Relaxed crystal structures

CaIn2SnN4 (Pmn21), relaxed in r2SCAN:
{"group": "Pmn2_1", "cell": {"a": 7.331, "b": 6.149, "c": 5.698}, "sites": [["In", "4b", 0.2481, 0.3322, 0], ["Sn", "2a", 0, 0.82, 0.0019], ["Ca", "2a", 0.5, 0.8339, 0.9901], ["N", "4b", 0.229, 0.6636, 0.8791], ["N", "2a", 0, 0.1492, 0.9124], ["N", "2a", 0.5, 0.1982, 0.8651]]}

ZnIn4SnN6 (P21), relaxed in r2SCAN+rVV10:
{"group": "P2_1", "cell": {"a": 6.956, "b": 5.62, "c": 9.217, "beta": 100.89}, "sites": [["Sn", "2a", 0.7229, 0, 0.8921], ["Zn", "2a", 0.223, -0.001, 0.8914], ["In", "2a", 0.0531, -0.0007, 0.2158], ["In", "2a", 0.5549, -0.0005, 0.216], ["In", "2a", 0.1093, 0.5007, 0.4398], ["In", "2a", 0.6108, 0.5015, 0.4407], ["N", "2a", 0.7759, 0.8645, 0.1037], ["N", "2a", 0.2757, 0.8688, 0.1028], ["N", "2a", 0.0526, 0.3857, 0.2122], ["N", "2a", 0.5536, 0.3861, 0.2128], ["N", "2a", 0.1101, 0.8839, 0.4424], ["N", "2a", 0.611, 0.8847, 0.4421]]}

ZnIn3SnN5 (P21), relaxed in r2SCAN+rVV10:
{"group": "P2_1", "cell": {"a": 6.931, "b": 5.604, "c": 15.135, "beta": 96.58}, "sites": [["Sn", "2a", 0.7835, 0, 0.1336], ["Sn", "2a", 0.316, 0.5007, 0.263], ["Zn", "2a", 0.2831, -0.0004, 0.1326], ["Zn", "2a", 0.8158, 0.4995, 0.2636], ["In", "2a", 0.9827, -0.0004, 0.9326], ["In", "2a", 0.4835, -0.0004, 0.9326], ["In", "2a", 0.0814, -0.0002, 0.3288], ["In", "2a", 0.583, 0, 0.3288], ["In", "2a", 0.1152, 0.501, 0.4634], ["In", "2a", 0.6165, 0.5018, 0.4639], ["N", "2a", 0.0176, 0.8869, 0.0699], ["N", "2a", 0.5174, 0.8869, 0.07], ["N", "2a", 0.8153, 0.8651, 0.2609], ["N", "2a", 0.315, 0.8701, 0.26], ["N", "2a", 0.784, 0.3696, 0.1359], ["N", "2a", 0.284, 0.3655, 0.1357], ["N", "2a", 0.081, 0.3867, 0.3263], ["N", "2a", 0.5823, 0.3871, 0.3267], ["N", "2a", 0.1158, 0.8848, 0.4651], ["N", "2a", 0.6167, 0.8856, 0.4649]]}

Zn3In8Sn3N14 (P21), relaxed in r2SCAN+rVV10:
{"group": "P2_1", "cell": {"a": 6.921, "b": 5.598, "c": 21.09, "beta": 94.71}, "sites": [["Sn", "2a", 0.7385, 0.0001, 0.9539], ["Sn", "2a", 0.8095, 0, 0.2376], ["Sn", "2a", 0.3328, 0.5007, 0.3302], ["Zn", "2a", 0.2382, -0.0004, 0.9531], ["Zn", "2a", 0.3093, -0.0004, 0.2369], ["Zn", "2a", 0.8325, 0.4994, 0.3306], ["In", "2a", 0.0232, -0.0004, 0.0938], ["In", "2a", 0.5237, -0.0004, 0.0938], ["In", "2a", 0.048, 0.4995, 0.1901], ["In", "2a", 0.5472, 0.4995, 0.1901], ["In", "2a", 0.0936, -0.0003, 0.3774], ["In", "2a", 0.5952, -0.0001, 0.3774], ["In", "2a", 0.1178, 0.5009, 0.4737], ["In", "2a", 0.6191, 0.5017, 0.4741], ["N", "2a", 0.7612, 0.8655, 0.0449], ["N", "2a", 0.2611, 0.87, 0.0445], ["N", "2a", 0.0483, 0.887, 0.192], ["N", "2a", 0.5478, 0.887, 0.192], ["N", "2a", 0.0228, 0.3871, 0.0918], ["N", "2a", 0.5232, 0.3871, 0.0918], ["N", "2a", 0.8322, 0.8652, 0.3287], ["N", "2a", 0.332, 0.8703, 0.3281], ["N", "2a", 0.8098, 0.3699, 0.2393], ["N", "2a", 0.3099, 0.3656, 0.2391], ["N", "2a", 0.0933, 0.3869, 0.3757], ["N", "2a", 0.5947, 0.3872, 0.3759], ["N", "2a", 0.1183, 0.885, 0.4749], ["N", "2a", 0.6192, 0.8858, 0.4748]]}
